Relaxed crystal structures

MgCd16Zn16Te24Se8 (P1), no spin, relaxed in r2SCAN+rVV10:
{"group": "P1", "cell": {"a": 13.756, "b": 12.486, "c": 12.473, "alpha": 89.76, "beta": 116.49, "gamma": 90.02}, "sites": [["Mg", "1a", 0.1126, 1.0035, 0.423], ["Cd", "1a", 0.2612, 0.1201, 0.3839], ["Cd", "1a", 0.1184, 0.5019, 0.4306], ["Cd", "1a", 0.1175, -0.0032, 0.9231], ["Cd", "1a", 0.1196, 0.4985, 0.9296], ["Cd", "1a", 0.8714, -0.0026, 0.063], ["Cd", "1a", 0.8793, 0.4983, 0.069], ["Cd", "1a", 0.8793, -0.0001, 0.5684], ["Cd", "1a", 0.8818, 0.499, 0.5697], ["Cd", "1a", 0.6224, 0.2549, 0.4305], ["Cd", "1a", 0.6254, 0.7499, 0.4329], ["Cd", "1a", 0.6249, 0.2494, 0.9338], ["Cd", "1a", 0.6202, 0.7494, 0.9286], ["Cd", "1a", 0.3836, 0.2526, 0.067], ["Cd", "1a", 0.3782, 0.75, 0.0683], ["Cd", "1a", 0.3827, 0.2603, 0.5848], ["Cd", "1a", 0.3802, 0.7481, 0.5695], ["Zn", "1a", 0.119, 0.233, 0.1952], ["Zn", "1a", 0.119, 0.7336, 0.1889], ["Zn", "1a", 0.1202, 0.2388, 0.6943], ["Zn", "1a", 0.1197, 0.7379, 0.6902], ["Zn", "1a", 0.8733, 0.2388, 0.3061], ["Zn", "1a", 0.8805, 0.7387, 0.3087], ["Zn", "1a", 0.8806, 0.2386, 0.8097], ["Zn", "1a", 0.8821, 0.7386, 0.8094], ["Zn", "1a", 0.6192, 0.4912, 0.1915], ["Zn", "1a", 0.6212, 0.9883, 0.1917], ["Zn", "1a", 0.6235, 0.491, 0.6923], ["Zn", "1a", 0.6199, 0.9859, 0.6916], ["Zn", "1a", 0.3823, 0.4938, 0.3089], ["Zn", "1a", 0.3791, 0.9803, 0.3008], ["Zn", "1a", 0.3794, 0.4914, 0.8102], ["Zn", "1a", 0.3813, 0.9884, 0.812], ["Te", "1a", 0.0011, 0.3534, 0.0024], ["Te", "1a", -0.0005, 0.8558, 0], ["Te", "1a", -0.0002, 0.3534, 0.4987], ["Te", "1a", 0.0013, 0.8571, 0.4986], ["Te", "1a", 0.5032, 0.1052, 0.0008], ["Te", "1a", 0.4994, 0.6073, -0.0001], ["Te", "1a", 0.5047, 0.1065, 0.5007], ["Te", "1a", 0.5034, 0.6072, 0.5012], ["Te", "1a", 0.251, 0.1171, 0.1251], ["Te", "1a", 0.2493, 0.6174, 0.134], ["Te", "1a", 0.2489, 0.1165, 0.6433], ["Te", "1a", 0.2496, 0.6183, 0.6369], ["Te", "1a", 0.7468, 0.1181, 0.3631], ["Te", "1a", 0.7516, 0.6178, 0.3633], ["Te", "1a", 0.7475, 0.1186, 0.8581], ["Te", "1a", 0.7518, 0.6193, 0.8635], ["Te", "1a", 0.7479, 0.3711, 0.1374], ["Te", "1a", 0.7476, 0.8655, 0.1365], ["Te", "1a", 0.7518, 0.3695, 0.6387], ["Te", "1a", 0.7518, 0.8686, 0.6385], ["Te", "1a", 0.2525, 0.3769, 0.3643], ["Te", "1a", 0.2467, 0.8609, 0.3609], ["Te", "1a", 0.2497, 0.3699, 0.8618], ["Te", "1a", 0.2497, 0.8663, 0.8609], ["Se", "1a", -0.0154, 0.1287, 0.2423], ["Se", "1a", -0.0023, 0.6304, 0.2481], ["Se", "1a", -0.0025, 0.1319, 0.748], ["Se", "1a", 0.0002, 0.631, 0.7493], ["Se", "1a", 0.4996, 0.3835, 0.2493], ["Se", "1a", 0.5026, 0.8777, 0.2492], ["Se", "1a", 0.5059, 0.3875, 0.7584], ["Se", "1a", 0.4988, 0.881, 0.7489]]}
